Relaxed crystal structures

IrSeBr (Pmn21), relaxed in r2SCAN+rVV10:
{"group": "Pmn2_1", "cell": {"a": 3.675, "b": 5.862, "c": 5.87}, "sites": [["Ir", "2a", 0, 0.2889, 0.008], ["Se", "2a", 0, 0.4694, 0.3863], ["Br", "2a", 0, -0.0197, 0.6738]]}

Au3SeBr (R3m), relaxed in r2SCAN+rVV10:
{"group": "R3m", "cell": {"a": 7.261, "c": 8.654}, "sites": [["Au", "9b", 0.5043, 0.4957, 0], ["Se", "3a", 0, 0, 0.8077], ["Br", "3a", 0, 0, 0.1915]]}

Au2Se (Pn-3m), relaxed in r2SCAN+rVV10:
{"group": "Pn-3m", "origin": 1, "cell": {"a": 5.504}, "sites": [["Se", "2a", 0, 0, 0], ["Au", "4b", 0.25, 0.25, 0.25]]}

Au3Se2Br (Cmcm), relaxed in r2SCAN+rVV10:
{"group": "Cmcm", "cell": {"a": 3.677, "b": 8.391, "c": 19.275}, "sites": [["Au", "4a", 0, 0, 0], ["Au", "8f", 0, 0.5984, 0.158], ["Se", "8f", 0, 0.3898, 0.0736], ["Br", "4c", 0, 0.8018, 0.25]]}

Pt2SeBr2 (I-4m2), relaxed in rev-vdW-DF2:
{"group": "I-4m2", "cell": {"a": 3.635, "c": 18.734}, "sites": [["Se", "2a", 0, 0, 0], ["Pt", "4f", 0, 0.5, 0.0834], ["Br", "4e", 0, 0, 0.1761]]}

Pt2SeBr2 (I-4m2), relaxed in r2SCAN+rVV10:
{"group": "I-4m2", "cell": {"a": 3.604, "c": 18.697}, "sites": [["Se", "2a", 0, 0, 0], ["Pt", "4f", 0, 0.5, 0.083], ["Br", "4e", 0, 0, 0.1756]]}

Pt4Se3Br2 (I-4m2), relaxed in r2SCAN+rVV10:
{"group": "I-4m2", "cell": {"a": 3.625, "c": 31.515}, "sites": [["Se", "2a", 0, 0, 0], ["Pt", "4f", 0, 0.5, 0.0515], ["Se", "4e", 0, 0, 0.1026], ["Pt", "4f", 0, 0.5, 0.8482], ["Br", "4e", 0, 0, 0.2062]]}

Pt3Se2Br2 (Immm), relaxed in r2SCAN+rVV10:
{"group": "Immm", "cell": {"a": 3.586, "b": 3.677, "c": 24.981}, "sites": [["Pt", "2d", 0.5, 0, 0.5], ["Se", "4i", 0, 0, 0.0641], ["Pt", "4j", 0.5, 0, 0.1266], ["Br", "4i", 0, 0, 0.1958]]}

Pt2SeBr2 (C2/c), relaxed in r2SCAN+rVV10:
{"group": "C2/c", "cell": {"a": 16.508, "b": 4.504, "c": 6.632, "beta": 102.69}, "sites": [["Se", "4e", 0, 0.0061, 0.25], ["Pt", "8f", 0.0802, 0.2687, 0.0404], ["Br", "8f", 0.1715, 0.5123, 0.3358]]}

Pt2SeBr2 (I41/amd), relaxed in r2SCAN+rVV10:
{"group": "I4_1/amd", "origin": 2, "cell": {"a": 7.221, "c": 12.763}, "sites": [["Se", "4a", 0, 0.75, 0.125], ["Pt", "8c", 0, 0, 0], ["Br", "8e", 0, 0.25, 0.1298]]}

Pt2SeBr2 (Immm), relaxed in r2SCAN+rVV10:
{"group": "Immm", "cell": {"a": 7.207, "b": 3.612, "c": 19.515}, "sites": [["Pt", "4e", 0.2491, 0, 0], ["Pt", "4j", 0.5, 0, 0.341], ["Se", "4i", 0, 0, 0.08], ["Br", "4j", 0.5, 0, 0.0877], ["Br", "4i", 0, 0, 0.2473]]}
